Relaxed structures: Ti4NbC3N2

In Ti4NbC3N2, one Ti atom in 16 (site 1 of 2) was replaced by V or Cr. All runs used one cell of 40 atoms, in which the atoms and the lattice relaxed.

V substituting for Ti (site 1 of 2) in Ti4NbC3N2 (R-3m), 1 in 16, relaxed in r2SCAN:
{"group": "R3m", "cell": {"a": 6.101, "c": 37.44}, "sites": [["C", "3a", 0, 0, 0.2975], ["C", "3a", 0, 0, 0.4998], ["C", "3a", 0, 0, 0.7026], ["C", "9b", 0.0041, 0.5021, 0.4996], ["C", "9b", 0.1667, 0.3334, 0.6309], ["C", "9b", 0.1667, 0.3335, 0.0359], ["N", "3a", 0, 0, 0.1009], ["N", "3a", 0, 0, 0.899], ["N", "9b", 0.0002, 0.5001, 0.899], ["N", "9b", 0.1671, 0.3343, 0.4344], ["Nb", "3a", 0, 0, 0.0001], ["Nb", "9b", 0.1668, 0.3336, 0.3334], ["Ti", "3a", 0, 0, 0.1979], ["Ti", "3a", 0, 0, 0.4005], ["Ti", "3a", 0, 0, 0.5992], ["Ti", "9b", 0.0017, 0.5009, 0.4014], ["Ti", "9b", 0.1668, 0.3335, 0.9324], ["Ti", "9b", 0.1669, 0.3337, 0.5321], ["Ti", "9b", 0.1676, 0.3352, 0.1339], ["V", "3a", 0, 0, 0.8034]]}

V substituting for Ti (site 1 of 2) in Ti4NbC3N2 (R-3m), 1 in 16, relaxed in PBEsol:
{"group": "R3m", "cell": {"a": 6.06, "c": 37.142}, "sites": [["C", "3a", 0, 0, 0.2976], ["C", "3a", 0, 0, 0.4998], ["C", "3a", 0, 0, 0.7026], ["C", "9b", 0.0043, 0.5021, 0.4995], ["C", "9b", 0.1667, 0.3334, 0.6309], ["C", "9b", 0.1668, 0.3336, 0.0359], ["N", "3a", 0, 0, 0.1009], ["N", "3a", 0, 0, 0.899], ["N", "9b", 0.0003, 0.5002, 0.899], ["N", "9b", 0.1675, 0.335, 0.4345], ["Nb", "3a", 0, 0, 0.0001], ["Nb", "9b", 0.1668, 0.3335, 0.3334], ["Ti", "3a", 0, 0, 0.1981], ["Ti", "3a", 0, 0, 0.4008], ["Ti", "3a", 0, 0, 0.599], ["Ti", "9b", 0.0015, 0.5007, 0.4016], ["Ti", "9b", 0.1667, 0.3334, 0.9321], ["Ti", "9b", 0.1668, 0.3336, 0.5323], ["Ti", "9b", 0.1675, 0.335, 0.1338], ["V", "3a", 0, 0, 0.803]]}

Cr substituting for Ti (site 1 of 2) in Ti4NbC3N2 (R-3m), 1 in 16, spin-polarized, relaxed in r2SCAN:
{"group": "R3m", "cell": {"a": 6.105, "c": 37.434}, "sites": [["C", "3a", 0, 0, 0.2974], ["C", "3a", 0, 0, 0.5002], ["C", "3a", 0, 0, 0.7024], ["C", "9b", 0, 0.5, 0.7024], ["C", "9b", 0.0003, 0.5001, 0.2974], ["C", "9b", 0.167, 0.3341, 0.8335], ["Cr", "3a", 0, 0, 0.1983], ["N", "3a", 0, 0, 0.101], ["N", "3a", 0, 0, 0.8991], ["N", "9b", 0.0012, 0.5006, 0.899], ["N", "9b", 0.167, 0.3339, 0.4344], ["Nb", "3a", 0, 0, 0.9998], ["Nb", "9b", 0.0003, 0.5002, 0], ["Ti", "3a", 0, 0, 0.4007], ["Ti", "3a", 0, 0, 0.5998], ["Ti", "3a", 0, 0, 0.8012], ["Ti", "9b", 0.0007, 0.5003, 0.1992], ["Ti", "9b", 0.0008, 0.5004, 0.8013], ["Ti", "9b", 0.1669, 0.3338, 0.7342], ["Ti", "9b", 0.1674, 0.3348, 0.9319]]}

Cr substituting for Ti (site 1 of 2) in Ti4NbC3N2 (R-3m), 1 in 16, spin-polarized, relaxed in PBEsol:
{"group": "R3m", "cell": {"a": 6.059, "c": 37.106}, "sites": [["C", "3a", 0, 0, 0.2973], ["C", "3a", 0, 0, 0.5003], ["C", "3a", 0, 0, 0.7024], ["C", "9b", 0.0001, 0.5, 0.7025], ["C", "9b", 0.0003, 0.5001, 0.2973], ["C", "9b", 0.1684, 0.3368, 0.8338], ["Cr", "3a", 0, 0, 0.1964], ["N", "3a", 0, 0, 0.1012], ["N", "3a", 0, 0, 0.899], ["N", "9b", 0.0015, 0.5008, 0.8988], ["N", "9b", 0.1669, 0.3338, 0.4345], ["Nb", "3a", 0, 0, 0.9998], ["Nb", "9b", 0.0004, 0.5002, 0], ["Ti", "3a", 0, 0, 0.401], ["Ti", "3a", 0, 0, 0.5995], ["Ti", "3a", 0, 0, 0.802], ["Ti", "9b", 0.0013, 0.5006, 0.8013], ["Ti", "9b", 0.0017, 0.5009, 0.1996], ["Ti", "9b", 0.1668, 0.3335, 0.7345], ["Ti", "9b", 0.1677, 0.3355, 0.9315]]}
